Relaxed surfaces of TaMoB2 (P21/m)

Miller indices refer to the conventional cell with roughly a = 6.4 Å, b = 3.1 Å, c = 4.6 Å, beta = 110.6°. A slab's termination, or an adsorbate's site, needn't be the most stable one. Unless it was free, the lattice is the bulk crystal's, which may come from another functional.

A (210) slab (16 B, 8 Mo and 8 Ta atoms), relaxed in RPBE:
32
Lattice="4.6037 0 0 -2.2592 8.7542 0 0 0 22.316" pbc="T T F"
B 1.763 0.587 7.506
B 0.6 5.041 7.54
Ta 1.76 2.94 7.684
Mo 0.605 7.359 7.86
B -1.634 8.009 7.88
B -0.458 3.631 7.99
Ta 2.904 5.652 8.118
Mo 4.056 1.238 8.163
B 0.548 2.715 9.656
B -0.562 7.057 9.712
Ta 1.795 0.672 9.853
Mo 0.635 5.06 9.889
Ta 2.89 3.342 10.244
Mo 1.803 7.708 10.29
B 4.158 1.315 10.44
B 3.012 5.711 10.457
B 0.531 0.443 11.876
B -0.582 4.802 11.859
Mo 0.627 2.804 12.026
Ta -0.46 7.171 12.072
Mo 1.795 5.453 12.427
Ta 2.894 1.086 12.463
B 2.992 3.456 12.604
B 1.882 7.797 12.661
Mo 0.633 0.52 14.153
Ta -0.474 4.861 14.198
B -1.716 6.882 14.326
B -0.54 2.504 14.436
Mo 1.824 3.154 14.456
Ta 0.67 7.573 14.632
B 2.926 1.172 14.81
B 1.829 5.472 14.776

A (210) slab with N added as an adsorbate (32 B, 16 Mo, 1 N and 16 Ta atoms), relaxed in RPBE with the first 32 atoms held:
65
Lattice="2.3445 8.7542 0 -9.2075 0 0 0 0 22.316" pbc="T T F"
B -7.445 0.587 6.256
B -2.841 0.587 6.256
B -4.003 5.041 6.29
B 0.6 5.041 6.29
Ta -7.447 2.94 6.434
Ta -2.844 2.94 6.434
Mo -3.998 7.359 6.61
Mo 0.605 7.359 6.61
B -6.238 8.009 6.63
B -1.634 8.009 6.63
B -5.061 3.631 6.74
B -0.458 3.631 6.74
Mo -5.151 1.238 6.913
Mo -0.548 1.238 6.913
Ta -6.303 5.652 6.868
Ta -1.7 5.652 6.868
B -4.056 2.715 8.406
B 0.548 2.715 8.406
B -5.166 7.057 8.462
B -0.562 7.057 8.462
Ta -7.412 0.672 8.603
Ta -2.808 0.672 8.603
Mo -3.969 5.06 8.639
Mo 0.635 5.06 8.639
Ta -6.317 3.342 8.994
Ta -1.714 3.342 8.994
Mo -2.801 7.708 9.04
Mo 1.803 7.708 9.04
B -5.049 1.315 9.19
B -0.446 1.315 9.19
B -6.196 5.711 9.207
B -1.592 5.711 9.207
B -4.071 0.446 10.622
B -8.678 0.453 10.616
B -5.188 4.799 10.602
B -0.582 4.802 10.62
Mo -3.979 2.807 10.776
Mo 0.618 2.819 10.78
Ta -5.067 7.177 10.821
Ta -0.454 7.168 10.832
Ta -6.311 1.095 11.216
Ta -1.713 1.081 11.218
Mo -2.811 5.443 11.165
Mo -7.419 5.459 11.19
B -1.615 3.448 11.356
B -6.224 3.458 11.36
B -2.711 7.796 11.426
B 1.899 7.807 11.419
Mo -3.969 0.546 12.894
Mo -8.568 0.553 12.887
Ta -5.08 4.873 12.938
B -1.799 6.907 12.914
Ta -0.493 4.897 13.016
B -6.307 6.945 12.951
B -0.574 2.535 13.099
B -5.143 2.518 13.177
Mo -7.374 3.131 13.218
Mo -2.797 3.178 13.2
Ta -3.959 7.588 13.385
Ta 0.687 7.583 13.437
B -2.814 5.488 13.498
B -6.282 1.187 13.573
B -1.69 1.2 13.557
B -7.257 5.521 13.664
N 0.713 5.767 14.438

A (210) slab with N added as an adsorbate (32 B, 16 Mo, 1 N and 16 Ta atoms), relaxed in RPBE with the first 32 atoms held:
65
Lattice="2.3445 8.7542 0 -9.2075 0 0 0 0 22.316" pbc="T T F"
B -7.445 0.587 6.256
B -2.841 0.587 6.256
B -4.003 5.041 6.29
B 0.6 5.041 6.29
Ta -7.447 2.94 6.434
Ta -2.844 2.94 6.434
Mo -3.998 7.359 6.61
Mo 0.605 7.359 6.61
B -6.238 8.009 6.63
B -1.634 8.009 6.63
B -5.061 3.631 6.74
B -0.458 3.631 6.74
Mo -5.151 1.238 6.913
Mo -0.548 1.238 6.913
Ta -6.303 5.652 6.868
Ta -1.7 5.652 6.868
B -4.056 2.715 8.406
B 0.548 2.715 8.406
B -5.166 7.057 8.462
B -0.562 7.057 8.462
Ta -7.412 0.672 8.603
Ta -2.808 0.672 8.603
Mo -3.969 5.06 8.639
Mo 0.635 5.06 8.639
Ta -6.317 3.342 8.994
Ta -1.714 3.342 8.994
Mo -2.801 7.708 9.04
Mo 1.803 7.708 9.04
B -5.049 1.315 9.19
B -0.446 1.315 9.19
B -6.196 5.711 9.207
B -1.592 5.711 9.207
B -4.07 0.431 10.64
B -8.668 0.451 10.622
B -5.189 4.802 10.622
B -0.589 4.805 10.608
Mo -3.973 2.793 10.774
Mo 0.625 2.811 10.758
Ta -5.062 7.171 10.834
Ta -0.46 7.165 10.837
Ta -6.309 1.062 11.207
Ta -1.71 1.08 11.201
Mo -7.407 5.45 11.176
Mo -2.814 5.456 11.178
B -6.229 3.438 11.331
B -1.598 3.457 11.355
B 1.861 7.807 11.362
B -2.719 7.782 11.467
Mo -3.947 0.514 12.933
Mo -8.574 0.568 12.914
Ta -5.086 4.805 12.967
Ta -0.48 4.879 12.95
B -0.573 2.522 13.054
B -1.74 6.913 13.058
B -5.125 2.469 13.162
Mo -7.381 3.083 13.181
Mo -2.788 3.166 13.194
Ta 0.853 7.532 13.387
B -6.21 1.158 13.531
B -1.749 1.201 13.505
B -2.743 5.491 13.524
Ta -4.066 7.528 13.458
B -7.421 5.291 13.609
B -6.225 6.472 13.976
N -6.223 7.834 14.288

A (21-1) slab with N added as an adsorbate (16 B, 8 Mo, 1 N and 8 Ta atoms), relaxed in RPBE with the first 16 atoms held:
33
Lattice="5.5716 0 0 0.1697 7.2498 0 0 0 22.2908" pbc="T T F"
B 1.066 2.073 6.23
B 3.98 5.694 6.319
Ta 2.912 0.616 6.484
B 4.912 2.065 6.588
Mo 0.182 4.246 6.558
B 2.174 5.714 6.732
Ta 3.007 3.496 6.835
Mo 0.296 7.138 6.914
B 4.795 3.484 8.437
B 2.123 7.09 8.449
Ta 1.137 2.071 8.604
Mo 3.986 5.692 8.631
Mo 3.899 1.311 9.005
Ta 1.183 4.924 8.981
B 3.109 3.534 9.177
B 0.376 7.166 9.174
B 0.16 1.237 10.603
B 2.99 4.849 10.605
Ta 4.92 3.487 10.814
Mo 2.22 7.074 10.794
Mo 2.117 2.703 11.143
Ta 4.974 6.341 11.16
B 3.992 1.332 11.373
B 1.301 4.935 11.369
Mo 0.277 1.273 12.845
B 3.9 2.576 12.91
B 1.297 6.31 12.927
Ta 3.1 4.812 12.989
Mo 0.33 4.19 13.267
Ta 3.101 0.459 13.363
B 2.104 2.642 13.446
B 5.347 6.54 13.728
N 4.365 5.691 14.33

A (21-1) slab with N added as an adsorbate (16 B, 8 Mo, 1 N and 8 Ta atoms), relaxed in RPBE with the first 16 atoms held:
33
Lattice="5.5716 0 0 0.1697 7.2498 0 0 0 22.2908" pbc="T T F"
B 1.066 2.073 6.23
B 3.98 5.694 6.319
Ta 2.912 0.616 6.484
B 4.912 2.065 6.588
Mo 0.182 4.246 6.558
B 2.174 5.714 6.732
Ta 3.007 3.496 6.835
Mo 0.296 7.138 6.914
B 4.795 3.484 8.437
B 2.123 7.09 8.449
Ta 1.137 2.071 8.604
Mo 3.986 5.692 8.631
Mo 3.899 1.311 9.005
Ta 1.183 4.924 8.981
B 3.109 3.534 9.177
B 0.376 7.166 9.174
B 0.146 1.226 10.604
B 3.004 4.866 10.598
Ta 4.949 3.47 10.814
Mo 2.199 7.092 10.79
Mo 2.148 2.724 11.152
Ta 4.96 6.328 11.169
B 3.968 1.31 11.335
B 1.325 4.937 11.399
Mo 0.201 1.199 12.876
B 3.998 2.682 12.946
Ta 3.174 4.933 12.926
B 1.193 6.242 12.993
Ta 3.006 0.581 13.335
Mo 0.421 4.085 13.301
B 5.047 6.291 13.518
B 2.433 2.904 13.693
N 1.498 1.977 14.256

A (21-1) slab (16 B, 8 Mo and 8 Ta atoms), relaxed in RPBE with the first 16 atoms held:
32
Lattice="5.5716 0 0 0.1697 7.2498 0 0 0 22.2908" pbc="T T F"
B 1.066 2.073 6.23
B 3.98 5.694 6.319
Ta 2.912 0.616 6.484
B 4.912 2.065 6.588
Mo 0.182 4.246 6.558
B 2.174 5.714 6.732
Ta 3.007 3.496 6.835
Mo 0.296 7.138 6.914
B 4.795 3.484 8.437
B 2.123 7.09 8.449
Ta 1.137 2.071 8.604
Mo 3.986 5.692 8.631
Mo 3.899 1.311 9.005
Ta 1.183 4.924 8.981
B 3.109 3.534 9.177
B 0.376 7.166 9.174
B 0.162 1.234 10.616
B 3 4.866 10.613
Ta 4.925 3.477 10.809
Mo 2.211 7.091 10.782
Mo 2.121 2.711 11.159
Ta 4.972 6.329 11.186
B 3.985 1.314 11.342
B 1.314 4.921 11.355
Mo 0.242 1.265 12.875
Ta 3.102 4.906 12.957
B 3.935 2.684 13.056
Mo 0.355 4.155 13.231
B 1.198 6.336 13.204
Ta 3.025 0.534 13.306
B 2.127 2.708 13.471
B 5.042 6.331 13.56
